Relaxed surfaces of In4GeS4 (Pa-3)

Miller indices refer to the conventional cell with roughly a = 12.1 Å. A slab's termination, or an adsorbate's site, needn't be the most stable one. Unless it was free, the lattice is the bulk crystal's, which may come from another functional.

A (111) slab (16 Ge, 64 In and 64 S atoms), relaxed in r2SCAN with the first 66 atoms held:
144
Lattice="17.4012 0 0 8.7006 15.0699 0 0 0 28.5515" pbc="T T F"
Ge 19.156 6.037 11.44
Ge 13.051 10.532 11.44
Ge 19.996 13.572 11.44
In 17.186 7.771 11.646
In 19.48 10.998 11.646
In 15.538 11.371 11.646
S 15.193 0.498 11.871
S 1.535 1.663 11.871
S 9.373 12.908 11.871
In 7.047 3.106 12.15
In 11.188 4.55 12.15
In 7.867 7.414 12.15
In 21.293 7.27 12.313
In 13.051 8.064 12.313
In 17.86 14.805 12.313
In 15.129 4.674 12.502
In 23.19 10.765 12.502
In 13.885 14.7 12.502
S 17.401 10.047 12.642
Ge 8.701 5.023 12.873
In 18.839 3.944 13.007
In 11.397 11.852 13.007
In 21.967 14.343 13.007
In 0 0 13.061
S 15.259 7.108 13.179
S 21.017 9.661 13.179
S 15.928 13.371 13.179
S 5.684 1.741 13.731
S 13.051 4.052 13.731
S 7.366 9.276 13.731
S 9.435 1.349 14.277
S 16.667 3.674 14.274
S 5.151 6.224 14.277
S 11.515 7.497 14.277
S 23.287 12.596 14.274
S 12.25 13.869 14.274
S 13.051 0.971 14.82
S 3.016 3.282 14.82
S 10.035 10.817 14.82
S 18.875 6.722 15.373
S 13.786 10.433 15.373
S 19.543 12.985 15.373
In 7.262 1.079 15.545
In 8.701 5.023 15.49
In 12.836 5.75 15.545
In 6.004 8.241 15.545
Ge 0 0 15.678
S 17.401 10.047 15.91
In 10.972 0.349 16.049
In 3.517 5.393 16.049
In 11.613 9.328 16.049
In 16.943 5.288 16.239
In 21.752 12.029 16.239
In 13.509 12.823 16.239
In 14.914 0.473 16.401
In 1.653 1.917 16.401
In 9.534 12.679 16.401
S 7.165 3.36 16.68
S 10.909 4.525 16.68
S 8.028 7.185 16.68
In 19.264 8.722 16.906
In 15.323 9.095 16.906
In 17.617 12.322 16.906
Ge 14.806 6.522 17.111
Ge 21.752 9.562 17.111
Ge 15.646 14.057 17.111
S 17.971 6.387 7.121
S 13.997 11.294 7.239
S 9.876 0.91 7.501
S 11.64 8.262 7.572
S 6.275 3.135 7.684
In 16.872 10.106 7.723
S 4.383 6.824 7.841
S 2.356 3.174 8.302
S 13.631 0.39 8.369
S 10.301 11.707 8.414
S 17.356 0.018 8.708
In 16.195 6.198 8.705
In 8.542 2.49 8.754
In 19.638 5.739 8.819
In 12.415 10.224 8.84
In 14.556 13.043 8.799
In 6.048 5.397 9.131
In 21.927 9.174 9.103
In 11.247 0.047 9.305
In 4.499 2.223 9.259
In 10.557 7.03 9.306
Ge 8.694 5.091 9.547
S 19.586 9.539 9.583
S 16.745 12.346 9.647
In 17.822 2.323 9.689
S 15.622 8.346 9.687
In 10.588 13.83 9.729
In 23.936 14.048 9.716
In 13.793 2.404 9.847
In 8.63 10.741 9.935
Ge 23.5 11.352 9.927
Ge 13.02 14.778 10.014
Ge 15.803 3.991 10.05
S 7.725 1.163 10.742
S 12.477 6.148 10.726
S 11.554 2.353 10.804
S 5.832 7.635 10.754
S 4.961 4.028 11.002
S 9.688 8.762 11.024
S 3.74 0.995 17.55
S 7.714 11.331 17.528
S 14.548 2.67 17.747
S 18.376 3.861 17.809
S 11.569 12.458 17.798
S 22.325 13.946 17.826
Ge 10.299 1.032 18.501
Ge 4.381 5.315 18.537
Ge 11.303 8.741 18.624
In 8.771 9.352 18.616
In 12.309 2.619 18.704
In 10.866 6.045 18.836
In 6.813 6.263 18.822
In 8.28 2.7 18.862
S 18.058 7.747 18.905
S 19.181 11.747 18.865
S 15.216 10.554 18.969
Ge 8.707 15.002 19.004
In 14.855 4.977 19.246
In 24.246 13.063 19.246
In 4.202 2.8 19.292
In 12.875 10.919 19.449
In 11.353 14.696 19.42
In 22.387 9.869 19.711
In 15.165 14.354 19.732
In 17.56 2.534 19.798
S 8.746 5.005 19.844
In 20.247 7.05 19.753
In 18.607 13.895 19.846
S 7.1 8.386 20.137
S 6.345 1.849 20.249
S 12.471 4.633 20.182
S 13.018 13.269 20.71
In 17.93 9.987 20.829
S 2.425 1.888 20.868
S 16.226 4.113 21.05
S 23.162 11.831 20.979
S 20.805 8.799 21.312
S 16.832 13.706 21.43
